Relaxed point defects in Zr4N4Ga (R3m)

Each is one defect in a periodic cell, named by the atoms that it adds and removes. Nearby atoms may have rearranged, and its site needn't be the most stable one. Unless it was free, the lattice is the bulk crystal's, which may come from another functional.

One Ga vacancy (Ga8N36Zr36, net moment 0.8 μB), relaxed in r2SCAN:
80
Lattice="-4.8773 -8.4478 0 9.7547 0 0 0 3.7546 13.1029" pbc="T T T"
N -1.631 -6.567 1.236
N 1.631 -6.567 1.236
N 4.877 -6.562 1.245
N 0 -3.769 1.238
N 1.642 -0.932 1.23
N 4.877 -0.947 1.233
N 8.113 -0.932 1.23
N 3.258 -3.755 1.25
N 6.497 -3.755 1.25
Zr -3.249 -7.51 2.53
Zr 0 -7.506 2.542
Zr 3.249 -7.51 2.53
Zr -1.624 -4.696 2.535
Zr 1.624 -4.696 2.535
Zr 4.877 -4.694 2.53
Zr 0 -1.877 2.547
Zr 3.251 -1.874 2.55
Zr 6.504 -1.874 2.55
N -3.251 -5.622 3.886
N 0 -5.619 3.897
N 3.251 -5.622 3.886
N -1.623 -2.824 3.888
N 1.623 -2.824 3.888
N 4.877 -2.835 3.875
N 0 -0.002 3.883
N 3.246 0.005 3.878
N 6.509 0.005 3.878
Zr -1.625 -6.59 5.215
Zr 1.625 -6.59 5.215
Zr 4.877 -6.584 5.208
Zr 0 -3.742 5.217
Zr 3.254 -3.733 5.216
Zr 6.501 -3.733 5.216
Zr 1.636 -0.931 5.211
Zr 4.877 -0.937 5.196
Zr 8.119 -0.931 5.211
N -1.631 -4.698 6.543
N 1.631 -4.698 6.543
N 4.877 -4.698 6.545
N 0 -1.88 6.549
N 3.246 -1.888 6.547
N 6.509 -1.888 6.547
N 4.877 0.958 6.536
N 1.623 0.955 6.552
N 8.132 0.955 6.552
Zr -3.253 -5.636 7.933
Zr 3.253 -5.636 7.933
Zr 4.877 -2.808 7.916
Zr 0 0.005 7.903
Zr 3.25 -0.002 7.891
Zr 6.504 -0.002 7.891
Zr 0 -5.6 8.004
Zr -1.597 -2.826 8.004
Zr 1.597 -2.826 8.004
N 0 -3.755 8.885
N -3.266 -3.758 8.981
N 3.266 -3.758 8.981
N -1.629 -0.92 8.978
N 1.629 -0.92 8.978
N 4.877 -0.933 8.953
N 0 1.878 8.976
N 3.241 1.867 8.978
N 6.514 1.867 8.978
Ga -3.354 -3.68 10.886
Ga 3.354 -3.68 10.886
Ga -1.745 -0.871 10.88
Ga 1.745 -0.871 10.88
Ga 4.877 -0.925 10.873
Ga 3.271 1.75 10.883
Ga 6.484 1.75 10.883
Ga 0 1.868 10.882
Zr -3.24 -1.882 13.049
Zr 3.24 -1.882 13.049
Zr 1.622 0.94 13.046
Zr 4.877 0.949 13.044
Zr 8.132 0.94 13.046
Zr -1.628 -4.694 13.085
Zr 1.628 -4.694 13.085
Zr 4.877 -4.698 13.053
Zr 0 -1.872 13.084
